Relaxed crystal structures

LiUSe2 (R-3m), relaxed in HSE06:
{"group": "R-3m", "cell": {"a": 4.166, "c": 19.662}, "sites": [["U", "3a", 0, 0, 0], ["Li", "3b", 0, 0, 0.5], ["Se", "6c", 0, 0, 0.2467]]}
